Relaxed structures: Pnma PdSi(111) on Pm-3m KTaO3(110)

2 cells of PdSi(111) on 4 of KTaO3(110), with [01-1] along [1-11]; the film is strained by +4.7% and −4.0% in the plane and −0.3% along its normal. The learned potential PET-MAD placed the film on the substrate, for up to three pairs of terminations. DFT then relaxed up to 6 Å on each side of the interface, with the rest of the substrate held and the rest of the film rigid, and the same atoms of each slab alone.

The interface (28 K, 84 O, 40 Pd, 40 Si and 28 Ta atoms), relaxed in r2SCAN+rVV10:
220
Lattice="3.982 5.6315 0 -11.9461 5.6315 0 0 0 46.08" pbc="T T F"
O -5.971 3.974 6.619
O -1.989 3.974 6.619
O 1.993 3.974 6.619
O -5.971 9.606 6.619
K -7.966 5.551 7.386
K -3.983 5.551 7.386
K -0.001 5.551 7.386
K -7.966 11.183 7.386
O -3.982 2.581 7.974
O 0 2.581 7.974
O -7.964 8.213 7.974
O -3.982 8.213 7.974
Ta -5.981 2.902 8.055
Ta -1.999 2.902 8.055
Ta 1.983 2.902 8.055
Ta -5.981 8.534 8.055
O -1.99 1.135 9.169
O -9.954 6.767 9.169
O -5.972 6.767 9.169
O -1.99 6.767 9.169
O -5.976 4.091 9.457
O -1.994 4.091 9.457
O 1.988 4.091 9.457
O -5.976 9.722 9.457
Ta -9.956 5.68 10.743
Ta -5.974 5.68 10.743
Ta -1.992 5.68 10.743
Ta 1.99 5.68 10.743
K -3.983 2.818 10.797
K -0.001 2.818 10.797
O -7.964 5.622 10.78
O -3.982 5.622 10.78
O 0 5.622 10.78
K -7.965 8.449 10.797
K -3.984 8.449 10.797
O -7.964 11.254 10.78
O -1.991 1.408 12.158
O -5.973 4.224 12.158
O -1.991 4.224 12.158
O 1.991 4.224 12.158
O -9.955 7.039 12.158
O -5.973 7.039 12.158
O -1.991 7.039 12.158
O -5.973 9.855 12.158
K 0 0 13.566
Ta -5.973 2.816 13.566
O -3.982 2.816 13.566
Ta -1.991 2.816 13.566
O 0 2.816 13.566
Ta 1.991 2.816 13.566
K -7.964 5.631 13.566
K -3.982 5.631 13.566
K 0 5.631 13.566
O -7.964 8.447 13.566
Ta -5.973 8.447 13.566
O -3.982 8.447 13.566
O -1.991 1.408 14.973
O -5.973 4.224 14.973
O -1.991 4.224 14.973
O 1.991 4.224 14.973
O -9.955 7.039 14.973
O -5.973 7.039 14.973
O -1.991 7.039 14.973
O -5.973 9.855 14.973
O 0 0 16.381
K -3.982 2.816 16.381
K 0 2.816 16.381
Ta -9.955 5.631 16.381
O -7.964 5.631 16.381
Ta -5.973 5.631 16.381
O -3.982 5.631 16.381
Ta -1.991 5.631 16.381
O 0 5.631 16.381
Ta 1.991 5.631 16.381
K -7.964 8.447 16.381
K -3.982 8.447 16.381
O -1.991 1.408 17.789
O -5.973 4.224 17.789
O -1.991 4.224 17.789
O 1.991 4.224 17.789
O -9.955 7.039 17.789
O -5.973 7.039 17.789
O -1.991 7.039 17.789
O -5.973 9.855 17.789
K 0 0 19.197
Ta -5.973 2.816 19.197
O -3.982 2.816 19.197
Ta -1.991 2.816 19.197
O 0 2.816 19.197
Ta 1.991 2.816 19.197
K -7.964 5.631 19.197
K -3.982 5.631 19.197
K 0 5.631 19.197
O -7.964 8.447 19.197
Ta -5.973 8.447 19.197
O -3.982 8.447 19.197
O -5.979 4.211 20.642
O -1.982 4.212 20.645
O 1.984 4.217 20.636
O -5.965 9.85 20.636
O -1.996 1.421 20.673
O -5.972 7.048 20.681
O -1.989 7.044 20.682
O -9.95 7.051 20.68
K -3.987 2.795 21.977
K -0.003 2.798 21.978
Ta -9.951 5.631 21.989
Ta -5.968 5.63 21.999
O -3.98 5.593 22.04
Ta -1.995 5.629 21.998
Ta 1.993 5.64 21.983
K -7.955 8.426 21.958
K -3.978 8.42 21.983
O -7.962 11.245 22.038
O -7.963 5.621 22.072
O 0 5.618 22.078
O -5.981 4.083 23.413
O -1.997 4.089 23.424
O 2.018 4.101 23.393
O -5.976 9.708 23.391
O -1.964 1.183 23.612
O -9.981 6.81 23.625
O -5.914 6.811 23.619
O -2.041 6.831 23.624
Ta -2.005 2.788 24.728
O -7.949 8.179 24.719
Ta -9.931 8.445 24.688
Ta -5.977 8.432 24.714
Ta -1.983 8.434 24.732
O -3.999 2.605 24.768
O 0.027 2.73 24.839
O -3.994 8.371 24.867
K -7.971 11.211 24.992
K -7.97 5.519 25.082
K -3.965 5.548 25.086
K -0.002 5.49 25.051
O -5.844 4.03 26.245
O -6.209 9.672 26.207
O -2.147 3.901 26.27
O 2.307 3.873 26.254
Si -5.914 4.529 27.835
Si -6.673 9.131 27.757
Si -0.086 1.959 27.921
Si -2.141 3.531 27.933
Si 2.772 4.081 27.886
Pd 1.77 6.586 28.017
Si -3.061 6.98 27.97
Si -0.627 6.56 28.096
Pd -5.718 6.943 28.147
Pd -4.144 9.254 28.254
Pd 0.191 4.278 28.441
Si -8.038 6.179 28.373
Pd -3.854 4.896 29.142
Pd -9.893 7.772 29.182
Pd -11.76 5.608 29.462
Pd -5.712 2.764 29.586
Si -1.707 1.507 30.302
Si -7.717 4.341 30.396
Pd -5.951 9.013 30.501
Pd 0.06 6.215 30.551
Si -2.48 6.315 30.615
Si -5.109 6.607 30.591
Si -8.433 9.179 30.649
Si 0.89 3.798 30.676
Pd -7.644 6.787 30.8
Pd -1.602 3.966 30.863
Si -3.821 3.094 31.004
Si -9.901 5.882 30.98
Pd 0.12 1.781 31.858
Pd -5.833 4.594 31.866
Pd 2.323 5.229 32.092
Pd -3.651 8.035 32.062
Si 0.313 6.756 32.855
Si -5.66 9.572 32.855
Pd -1.877 5.837 33.089
Pd -7.85 8.652 33.089
Si -1.072 3.424 33.232
Si -7.045 6.24 33.232
Si 1.551 3.232 33.274
Si -4.422 6.048 33.274
Pd -3.619 3.635 33.422
Pd -9.592 6.45 33.422
Si -1.826 8.346 33.656
Si -7.799 11.162 33.656
Pd -1.877 1.404 34.409
Pd -7.85 4.22 34.409
Pd 0.357 4.861 34.673
Pd -5.616 7.677 34.673
Si -1.613 6.399 35.459
Si -7.587 9.214 35.459
Pd -3.817 5.473 35.699
Pd -9.79 8.289 35.699
Si -0.363 2.803 35.813
Si -6.336 5.619 35.813
Si -3.012 3.079 35.861
Si -8.985 5.895 35.861
Pd -5.533 3.25 35.989
Pd -11.506 6.066 35.989
Si 2.199 5.135 36.199
Si -3.774 7.951 36.199
Pd 0.261 6.671 36.935
Pd -5.712 9.487 36.935
Pd -1.487 4.493 37.131
Pd -7.46 7.309 37.131
Si -3.561 6.099 38.132
Si -9.534 8.915 38.132
Pd 0.197 2.364 38.162
Pd -5.776 5.18 38.162
Si -2.241 2.429 38.406
Si -8.215 5.245 38.406
Si -4.942 2.833 38.46
Si -10.915 5.649 38.46
Pd 2.536 5.737 38.456
Pd -3.437 8.553 38.456
Si 0.292 4.78 38.843
Si -5.681 7.596 38.843
Pd -1.494 6.348 39.264
Pd -7.467 9.163 39.264
Pd -3.352 4.152 39.504
Pd -9.325 6.968 39.504

The strained slab of Pnma PdSi(111) alone (40 Pd and 40 Si atoms), relaxed in r2SCAN+rVV10:
80
Lattice="3.982 5.6315 0 -11.9461 5.6315 0 0 0 25.6" pbc="T T F"
Si 0.014 1.814 6.916
Si -5.959 4.629 6.916
Si -0.638 6.376 7.161
Pd 1.838 6.428 7.222
Si -3.046 6.949 7.189
Si -6.611 9.191 7.161
Pd -4.135 9.244 7.222
Si -9.02 9.764 7.189
Si -2.071 3.315 7.469
Pd 0.256 4.152 7.463
Si -8.044 6.131 7.469
Pd -5.717 6.968 7.463
Pd -3.873 4.873 8.299
Pd -9.846 7.689 8.299
Pd -5.73 2.798 8.735
Pd -11.704 5.614 8.735
Si -1.677 1.484 9.432
Si -7.651 4.299 9.432
Pd 0.075 6.168 9.661
Si -2.425 6.309 9.726
Pd -5.898 8.983 9.661
Si -8.398 9.124 9.726
Si 0.923 3.759 9.752
Si -5.05 6.575 9.752
Pd -1.6 3.929 9.966
Pd -7.573 6.745 9.966
Si -3.828 3.051 10.139
Si -9.801 5.867 10.139
Pd 0.174 1.762 10.994
Pd -5.799 4.578 10.994
Pd 2.36 5.189 11.204
Pd -3.613 8.005 11.204
Si 0.361 6.724 11.984
Si -5.612 9.54 11.984
Pd -1.828 5.804 12.218
Pd -7.801 8.62 12.218
Si 1.599 3.2 12.403
Si -1.024 3.392 12.361
Si -4.374 6.015 12.403
Si -6.997 6.207 12.361
Pd -3.571 3.602 12.551
Pd -9.544 6.418 12.551
Si -1.778 8.313 12.785
Si -7.751 11.129 12.785
Pd -1.828 1.372 13.538
Pd -7.801 4.188 13.538
Pd 0.405 4.829 13.802
Pd -5.568 7.644 13.802
Si -1.565 6.366 14.588
Si -7.538 9.182 14.588
Pd -3.769 5.44 14.828
Pd -9.742 8.256 14.828
Si -0.314 2.771 14.942
Si -6.287 5.586 14.942
Si -2.964 3.046 14.99
Si -8.937 5.862 14.99
Pd -5.485 3.217 15.118
Pd -11.458 6.033 15.118
Si 2.247 5.103 15.328
Si -3.726 7.919 15.328
Pd 0.309 6.639 16.064
Pd -5.664 9.454 16.064
Pd -1.438 4.46 16.26
Pd -7.411 7.276 16.26
Pd 0.245 2.332 17.291
Pd -5.728 5.147 17.291
Si -3.513 6.067 17.261
Si -9.486 8.882 17.261
Si -2.193 2.397 17.535
Si -8.166 5.213 17.535
Si -4.894 2.801 17.589
Si -10.867 5.617 17.589
Pd 2.584 5.704 17.585
Pd -3.389 8.52 17.585
Si 0.34 4.747 17.972
Si -5.633 7.563 17.972
Pd -1.446 6.315 18.393
Pd -7.419 9.131 18.393
Pd -3.304 4.12 18.633
Pd -9.277 6.936 18.633

The interface (28 K, 84 O, 40 Pd, 40 Si and 28 Ta atoms), relaxed in r2SCAN+rVV10:
220
Lattice="3.982 5.6315 0 -11.9461 5.6315 0 0 0 46.08" pbc="T T F"
O -5.971 3.974 6.549
O -1.989 3.974 6.549
O 1.993 3.974 6.549
O -5.971 9.606 6.549
K -7.966 5.551 7.315
K -3.983 5.551 7.315
K -0.001 5.551 7.315
K -7.966 11.183 7.315
O -3.982 2.581 7.904
O 0 2.581 7.904
O -7.964 8.213 7.904
O -3.982 8.213 7.904
Ta -5.981 2.902 7.984
Ta -1.999 2.902 7.984
Ta 1.983 2.902 7.984
Ta -5.981 8.534 7.984
O -1.99 1.135 9.099
O -9.954 6.767 9.099
O -5.972 6.767 9.099
O -1.99 6.767 9.099
O -5.976 4.091 9.386
O -1.994 4.091 9.386
O 1.988 4.091 9.386
O -5.976 9.722 9.386
K -3.983 2.818 10.726
K -0.001 2.818 10.726
O -7.964 5.622 10.71
O -3.982 5.622 10.71
O 0 5.622 10.71
Ta -9.956 5.68 10.672
Ta -5.974 5.68 10.672
Ta -1.992 5.68 10.672
Ta 1.99 5.68 10.672
K -7.965 8.449 10.726
K -3.984 8.449 10.726
O -7.964 11.254 10.71
O -1.991 1.408 12.087
O -5.973 4.224 12.087
O -1.991 4.224 12.087
O 1.991 4.224 12.087
O -9.955 7.039 12.087
O -5.973 7.039 12.087
O -1.991 7.039 12.087
O -5.973 9.855 12.087
K 0 0 13.495
Ta -5.973 2.816 13.495
O -3.982 2.816 13.495
Ta -1.991 2.816 13.495
O 0 2.816 13.495
Ta 1.991 2.816 13.495
K -7.964 5.631 13.495
K -3.982 5.631 13.495
K 0 5.631 13.495
O -7.964 8.447 13.495
Ta -5.973 8.447 13.495
O -3.982 8.447 13.495
O -1.991 1.408 14.903
O -5.973 4.224 14.903
O -1.991 4.224 14.903
O 1.991 4.224 14.903
O -9.955 7.039 14.903
O -5.973 7.039 14.903
O -1.991 7.039 14.903
O -5.973 9.855 14.903
O 0 0 16.311
K -3.982 2.816 16.311
K 0 2.816 16.311
Ta -9.955 5.631 16.311
O -7.964 5.631 16.311
Ta -5.973 5.631 16.311
O -3.982 5.631 16.311
Ta -1.991 5.631 16.311
O 0 5.631 16.311
Ta 1.991 5.631 16.311
K -7.964 8.447 16.311
K -3.982 8.447 16.311
O -1.991 1.408 17.719
O -5.973 4.224 17.719
O -1.991 4.224 17.719
O 1.991 4.224 17.719
O -9.955 7.039 17.719
O -5.973 7.039 17.719
O -1.991 7.039 17.719
O -5.973 9.855 17.719
K 0 0 19.126
Ta -5.973 2.816 19.126
O -3.982 2.816 19.126
Ta -1.991 2.816 19.126
O 0 2.816 19.126
Ta 1.991 2.816 19.126
K -7.964 5.631 19.126
K -3.982 5.631 19.126
K 0 5.631 19.126
O -7.964 8.447 19.126
Ta -5.973 8.447 19.126
O -3.982 8.447 19.126
O -2.006 4.261 20.503
O -1.979 1.436 20.575
O -5.972 4.199 20.585
O 1.996 4.197 20.567
O -9.938 7.02 20.6
O -5.974 7.014 20.556
O -2.002 7.074 20.6
O -5.953 9.812 20.624
K -3.946 2.795 21.944
K 0.01 2.816 21.929
Ta -5.966 5.608 21.871
Ta -1.978 5.587 21.926
O -0.01 5.647 21.942
K -3.979 8.43 21.911
K -8 8.46 21.9
Ta -9.959 5.631 21.96
O -7.939 5.608 22.006
O -3.99 5.622 21.983
Ta 1.978 5.725 21.973
O -7.942 11.247 21.985
O -1.945 4.082 23.188
O -5.958 7.025 23.342
O -1.978 1.294 23.431
O 1.973 4.221 23.403
O -5.943 4.284 23.498
O -2.013 6.891 23.541
O -9.923 6.957 23.521
O -5.961 9.932 23.518
Ta -5.999 8.346 24.596
Ta -1.977 8.428 24.622
O -3.946 2.748 24.712
Ta 1.951 2.889 24.66
O -7.953 8.461 24.72
O 0.017 2.776 24.753
Ta -1.991 3.065 24.824
K 3.903 5.626 24.835
O -3.974 8.469 24.766
K -7.995 5.616 25.054
K -4.135 5.656 25.197
K 0.199 5.715 25.38
O -2.025 4.537 25.821
O -6.032 7.294 26.193
O 2.008 3.802 26.362
O -5.81 3.112 26.501
Pd -1.207 1.797 27.555
Si -6.342 7.202 27.836
Si 2.002 3.553 28.041
Si -11.232 5.978 28.003
Si -5.386 2.931 28.107
Pd -7.005 4.987 28.275
Pd -3.129 3.884 28.436
Si -0.503 3.897 28.439
Pd -9.014 6.915 28.399
Si -4.153 6.275 28.607
Pd -7.402 9.171 28.608
Si -9.176 4.368 28.74
Pd -1.49 6.173 28.705
Si 0.754 7.021 28.673
Pd 2.73 5.442 29.565
Pd -3.177 8.279 29.754
Pd 0.61 2.012 29.961
Pd -5.189 4.695 30.164
Si -9.412 6.145 30.633
Si -3.333 3.223 30.706
Pd -1.161 4.204 30.909
Si 1.338 4.075 31.039
Pd -7.192 7.036 30.969
Si -7.979 9.448 30.999
Si -1.975 6.592 31.077
Si -4.697 6.881 31.052
Pd 0.538 6.433 31.178
Pd -5.473 9.282 31.199
Si -1.199 1.659 31.424
Si -7.204 4.532 31.444
Pd -5.191 2.939 32.306
Pd -11.175 5.792 32.275
Pd -3.441 5.184 32.478
Pd -9.452 8.03 32.462
Si -1.428 3.64 33.267
Si -7.401 6.455 33.267
Pd 0.761 4.559 33.501
Pd -5.212 7.375 33.501
Si -0.043 6.972 33.644
Si -6.016 9.788 33.644
Si -2.666 7.164 33.686
Si -8.639 9.98 33.686
Pd -1.478 1.13 33.834
Pd -7.451 3.946 33.834
Si 0.71 2.05 34.067
Si -5.263 4.866 34.067
Pd -3.274 3.348 34.813
Pd -9.247 6.164 34.813
Pd -1.497 5.536 35.06
Pd -7.47 8.352 35.06
Si 0.469 3.979 35.859
Si -5.504 6.794 35.859
Pd 2.664 4.912 36.052
Pd -3.309 7.727 36.052
Si -2.107 1.662 36.281
Si -8.08 4.478 36.281
Si -0.789 7.575 36.255
Si -6.762 10.391 36.255
Pd 0.401 1.486 36.411
Pd -5.572 4.302 36.411
Si -3.349 5.259 36.61
Si -9.322 8.075 36.61
Pd -1.435 3.762 37.248
Pd -7.408 6.578 37.248
Pd 0.379 5.891 37.576
Pd -5.594 8.707 37.576
Si 2.405 4.276 38.495
Si -3.568 7.092 38.495
Pd -1.342 7.953 38.649
Pd -7.315 10.768 38.649
Si -2.72 2.271 38.804
Pd -3.69 4.599 38.846
Si -8.693 5.087 38.804
Pd -9.663 7.415 38.846
Si -0.331 1.725 38.964
Si -6.305 4.541 38.964
Si -1.467 5.524 39.219
Si -7.44 8.34 39.219
Pd 0.329 3.905 39.543
Pd -5.644 6.721 39.543

The strained slab of Pnma PdSi(111) alone (40 Pd and 40 Si atoms), relaxed in r2SCAN+rVV10:
80
Lattice="3.982 5.6315 0 -11.9461 5.6315 0 0 0 25.6" pbc="T T F"
Pd -1.107 1.831 6.872
Pd -7.08 4.647 6.872
Si -5.273 3.037 7.169
Si -11.246 5.853 7.169
Si -0.49 4.032 7.442
Si -6.463 6.848 7.442
Si 1.919 3.474 7.621
Pd -3.048 3.975 7.597
Si -4.054 6.289 7.621
Pd -9.021 6.791 7.597
Pd -1.432 6.258 7.796
Pd -7.405 9.074 7.796
Si 0.807 7.103 7.898
Si -5.166 9.919 7.898
Pd 2.797 5.481 8.836
Pd -3.176 8.297 8.836
Pd 0.678 1.966 9.185
Pd -5.295 4.781 9.185
Si -3.401 3.303 9.829
Si -9.374 6.119 9.829
Pd -1.176 4.241 10.045
Pd -7.149 7.057 10.045
Si 1.315 4.084 10.172
Si -1.983 6.616 10.171
Si -4.658 6.899 10.172
Si -7.956 9.431 10.171
Pd 0.537 6.468 10.371
Pd -5.436 9.284 10.371
Si -1.226 1.735 10.585
Si -7.199 4.551 10.585
Pd -5.23 2.987 11.405
Pd -11.203 5.803 11.405
Pd -3.456 5.215 11.618
Pd -9.429 8.031 11.618
Si -1.446 3.674 12.402
Si -7.419 6.49 12.402
Pd 0.743 4.594 12.636
Pd -5.23 7.41 12.636
Si -0.061 7.006 12.779
Si -2.684 7.198 12.821
Si -6.034 9.822 12.779
Si -8.657 10.014 12.821
Pd -1.496 1.165 12.969
Pd -7.469 3.98 12.969
Si 0.693 2.084 13.202
Si -5.28 4.9 13.202
Pd -3.292 3.382 13.948
Pd -9.265 6.198 13.948
Pd -1.515 5.57 14.195
Pd -7.488 8.386 14.195
Si 0.451 4.013 14.994
Si -5.522 6.829 14.994
Pd 2.647 4.946 15.187
Pd -3.326 7.762 15.187
Si -2.124 1.696 15.416
Si -8.097 4.512 15.416
Si -0.807 7.61 15.39
Si -6.78 10.425 15.39
Pd 0.383 1.52 15.546
Pd -5.59 4.336 15.546
Si -3.367 5.293 15.745
Si -9.34 8.109 15.745
Pd -1.453 3.796 16.383
Pd -7.426 6.612 16.383
Pd 0.362 5.925 16.711
Pd -5.612 8.741 16.711
Si 2.387 4.311 17.63
Si -3.586 7.126 17.63
Pd -1.36 7.987 17.784
Pd -7.333 10.803 17.784
Si -2.738 2.305 17.939
Si -8.711 5.121 17.939
Pd -3.708 4.634 17.981
Pd -9.681 7.449 17.981
Si -0.349 1.76 18.099
Si -6.322 4.575 18.099
Si -1.484 5.559 18.354
Si -7.457 8.374 18.354
Pd 0.311 3.939 18.678
Pd -5.662 6.755 18.678

The interface (28 K, 84 O, 40 Pd, 40 Si and 28 Ta atoms), relaxed in r2SCAN+rVV10:
220
Lattice="3.982 5.6315 0 -11.9461 5.6315 0 0 0 46.08" pbc="T T F"
O -5.971 3.974 6.72
O -1.989 3.974 6.72
O 1.993 3.974 6.72
O -5.971 9.606 6.72
K -7.966 5.551 7.487
K -3.983 5.551 7.487
K -0.001 5.551 7.487
K -7.966 11.183 7.487
O -3.982 2.581 8.075
O 0 2.581 8.075
O -7.964 8.213 8.075
O -3.982 8.213 8.075
Ta -5.981 2.902 8.155
Ta -1.999 2.902 8.155
Ta 1.983 2.902 8.155
Ta -5.981 8.534 8.155
O -1.99 1.135 9.27
O -9.954 6.767 9.27
O -5.972 6.767 9.27
O -1.99 6.767 9.27
O -5.976 4.091 9.558
O -1.994 4.091 9.558
O 1.988 4.091 9.558
O -5.976 9.722 9.558
Ta -9.956 5.68 10.844
Ta -5.974 5.68 10.844
Ta -1.992 5.68 10.844
Ta 1.99 5.68 10.844
K -3.983 2.818 10.898
K -0.001 2.818 10.898
O -7.964 5.622 10.881
O -3.982 5.622 10.881
O 0 5.622 10.881
K -7.965 8.449 10.898
K -3.984 8.449 10.898
O -7.964 11.254 10.881
O -1.991 1.408 12.258
O -5.973 4.224 12.258
O -1.991 4.224 12.258
O 1.991 4.224 12.258
O -9.955 7.039 12.258
O -5.973 7.039 12.258
O -1.991 7.039 12.258
O -5.973 9.855 12.258
K 0 0 13.666
Ta -5.973 2.816 13.666
O -3.982 2.816 13.666
Ta -1.991 2.816 13.666
O 0 2.816 13.666
Ta 1.991 2.816 13.666
K -7.964 5.631 13.666
K -3.982 5.631 13.666
K 0 5.631 13.666
O -7.964 8.447 13.666
Ta -5.973 8.447 13.666
O -3.982 8.447 13.666
O -1.991 1.408 15.074
O -5.973 4.224 15.074
O -1.991 4.224 15.074
O 1.991 4.224 15.074
O -9.955 7.039 15.074
O -5.973 7.039 15.074
O -1.991 7.039 15.074
O -5.973 9.855 15.074
O 0 0 16.482
K -3.982 2.816 16.482
K 0 2.816 16.482
Ta -9.955 5.631 16.482
O -7.964 5.631 16.482
Ta -5.973 5.631 16.482
O -3.982 5.631 16.482
Ta -1.991 5.631 16.482
O 0 5.631 16.482
Ta 1.991 5.631 16.482
K -7.964 8.447 16.482
K -3.982 8.447 16.482
O -1.991 1.408 17.89
O -5.973 4.224 17.89
O -1.991 4.224 17.89
O 1.991 4.224 17.89
O -9.955 7.039 17.89
O -5.973 7.039 17.89
O -1.991 7.039 17.89
O -5.973 9.855 17.89
K 0 0 19.298
Ta -5.973 2.816 19.298
O -3.982 2.816 19.298
Ta -1.991 2.816 19.298
O 0 2.816 19.298
Ta 1.991 2.816 19.298
K -7.964 5.631 19.298
K -3.982 5.631 19.298
K 0 5.631 19.298
O -7.964 8.447 19.298
Ta -5.973 8.447 19.298
O -3.982 8.447 19.298
O -5.979 4.237 20.691
O -1.997 4.203 20.727
O 1.988 4.221 20.701
O -1.989 1.407 20.777
O -9.954 7.041 20.779
O -5.981 7.035 20.77
O -1.999 7.045 20.781
O -5.973 9.82 20.761
K -3.977 2.784 22.044
K 0.01 2.774 22.087
Ta -5.982 5.626 22.089
Ta -1.998 5.635 22.096
Ta 1.994 5.609 22.092
Ta -9.956 5.675 22.136
K -7.954 8.418 22.107
K -4.029 8.419 22.073
O -7.967 5.589 22.155
O -3.999 5.591 22.15
O -0.003 5.602 22.15
O -7.965 11.22 22.151
O -6 4.008 23.343
O 1.985 4.013 23.389
O -1.978 4.019 23.467
O -5.992 9.729 23.605
O -1.964 1.13 23.727
O -2.033 6.733 23.707
O -6.015 6.843 23.726
O -9.941 6.851 23.684
Ta -5.988 2.832 24.758
Ta -2.016 2.76 24.792
O -3.994 2.61 24.863
Ta 1.99 2.963 24.912
O -4.019 8.225 24.945
Ta -5.984 8.424 24.888
O -0.004 2.648 24.996
O -7.967 8.296 25.059
K -3.947 5.527 25.242
K -11.818 5.574 25.192
K -8.034 5.589 25.207
K -0.104 5.563 25.151
O -6.036 4.072 26.057
O 1.983 4.366 26.059
O -2.037 3.961 26.302
O -5.88 9.579 26.517
Pd 0.046 2.244 27.628
Pd -5.931 5.235 27.761
Pd 2.032 5.711 27.828
Si -1.563 3.982 27.926
Pd -3.752 8.44 27.867
Si -5.773 9.995 28.177
Si 0.271 7.26 28.353
Pd -1.902 6.28 28.668
Si 1.483 3.591 28.813
Si -4.366 6.454 28.831
Pd -9.579 6.79 28.829
Si -7.132 6.874 28.751
Pd -7.995 9.143 28.832
Si 0.097 0.339 29.029
Si -5.831 3.131 29.138
Pd -3.624 4.051 29.122
Pd -1.803 1.95 29.909
Pd -7.883 4.781 29.939
Pd 0.365 5.386 30.25
Pd -5.651 8.226 30.217
Si -1.592 6.889 30.969
Si -7.608 9.748 31.053
Pd 2.125 3.172 31.208
Pd -3.834 6.013 31.231
Si -0.39 3.352 31.335
Si -6.385 6.171 31.337
Si -9.022 6.442 31.304
Si -2.991 3.573 31.377
Pd 0.416 0.959 31.461
Pd -5.555 3.769 31.526
Si 2.151 5.745 31.735
Si -3.8 8.523 31.736
Pd -5.764 10.046 32.533
Pd 0.178 7.209 32.584
Pd -1.568 5.032 32.81
Pd -7.541 7.848 32.81
Si 2.355 3.724 33.569
Si -3.618 6.54 33.569
Pd 0.165 2.804 33.802
Pd -5.808 5.62 33.802
Si -5.003 3.208 33.945
Si -10.976 6.023 33.945
Si -2.38 3.015 33.987
Si -8.353 5.831 33.987
Pd 2.405 6.233 34.135
Pd -3.568 9.049 34.135
Si 0.216 5.314 34.369
Si -5.757 8.129 34.369
Pd -1.775 6.84 35.121
Pd -7.748 9.656 35.121
Pd -3.545 4.657 35.348
Pd -9.518 7.473 35.348
Si 0.455 3.368 36.192
Si -5.518 6.183 36.192
Pd -1.741 2.438 36.306
Pd -7.714 5.253 36.306
Si -4.286 2.645 36.571
Si -10.259 5.461 36.571
Si 3.057 5.71 36.621
Si -2.916 8.526 36.621
Pd 0.526 5.878 36.686
Pd -5.447 8.694 36.686
Si -1.691 4.899 36.897
Si -7.664 7.715 36.897
Pd 2.339 3.604 37.59
Pd -3.634 6.42 37.59
Pd 0.5 1.519 38.065
Pd -5.473 4.335 38.065
Si -1.348 3.053 38.766
Si -7.321 5.869 38.766
Pd -3.642 2.214 38.888
Pd -9.615 5.03 38.888
Pd -1.255 5.565 39.118
Si -2.315 7.872 39.146
Pd -7.228 8.381 39.118
Si -8.288 10.688 39.146
Si 1.253 5.597 39.153
Si -4.72 8.412 39.153
Si -3.403 4.561 39.386
Si -9.376 7.377 39.386

The strained slab of Pnma PdSi(111) alone (40 Pd and 40 Si atoms), relaxed in r2SCAN+rVV10:
80
Lattice="3.982 5.6315 0 -11.9461 5.6315 0 0 0 25.6" pbc="T T F"
Pd -0.03 2.267 6.946
Pd -6.003 5.082 6.946
Pd 2.068 5.722 7.189
Pd -3.905 8.538 7.189
Si 0.264 7.291 7.556
Si -5.709 10.107 7.556
Si 1.56 3.587 7.96
Si -1.164 4.001 8.001
Pd -1.955 6.322 7.995
Si -4.413 6.403 7.96
Si -7.137 6.817 8.001
Pd -7.928 9.138 7.995
Si 0.144 0.321 8.299
Si -5.829 3.137 8.299
Pd -3.599 4.06 8.276
Pd -9.572 6.875 8.276
Pd -1.927 1.957 9.296
Pd -7.9 4.772 9.296
Pd 0.29 5.377 9.51
Pd -5.683 8.193 9.51
Si -1.626 6.92 10.251
Si -7.599 9.736 10.251
Pd 2.11 3.201 10.463
Pd -3.863 6.017 10.463
Si -0.409 3.347 10.607
Si -3.069 3.636 10.626
Si -6.383 6.163 10.607
Si -9.042 6.452 10.626
Pd 0.398 0.96 10.743
Pd -5.575 3.775 10.743
Si 2.159 5.69 10.994
Si -3.814 8.506 10.994
Pd 0.184 7.23 11.807
Pd -5.79 10.046 11.807
Pd -1.567 5.034 12.059
Pd -7.54 7.85 12.059
Si 2.356 3.726 12.818
Si -3.617 6.542 12.818
Pd 0.167 2.806 13.051
Pd -5.806 5.622 13.051
Si -2.379 3.018 13.237
Si -5.002 3.21 13.194
Si -8.352 5.833 13.237
Si -10.975 6.025 13.194
Pd 2.406 6.235 13.384
Pd -3.567 9.051 13.384
Si 0.217 5.316 13.618
Si -5.756 8.131 13.618
Pd -1.774 6.842 14.37
Pd -7.746 9.658 14.37
Pd -3.544 4.659 14.597
Pd -9.517 7.475 14.597
Si 0.456 3.37 15.441
Si -5.517 6.186 15.441
Pd -1.74 2.44 15.555
Pd -7.713 5.255 15.555
Si -4.285 2.647 15.82
Si -10.258 5.463 15.82
Si 3.058 5.712 15.871
Pd 0.527 5.88 15.935
Si -2.915 8.528 15.871
Pd -5.446 8.696 15.935
Si -1.69 4.901 16.146
Si -7.663 7.717 16.146
Pd 2.34 3.606 16.839
Pd -3.633 6.422 16.839
Pd 0.501 1.521 17.314
Pd -5.472 4.337 17.314
Si -1.347 3.055 18.015
Si -7.32 5.871 18.015
Pd -3.641 2.216 18.137
Pd -9.614 5.032 18.137
Pd -1.253 5.567 18.367
Si 1.254 5.599 18.402
Si -2.313 7.875 18.395
Pd -7.226 8.383 18.367
Si -4.719 8.415 18.402
Si -8.286 10.69 18.395
Si -3.402 4.563 18.635
Si -9.375 7.379 18.635
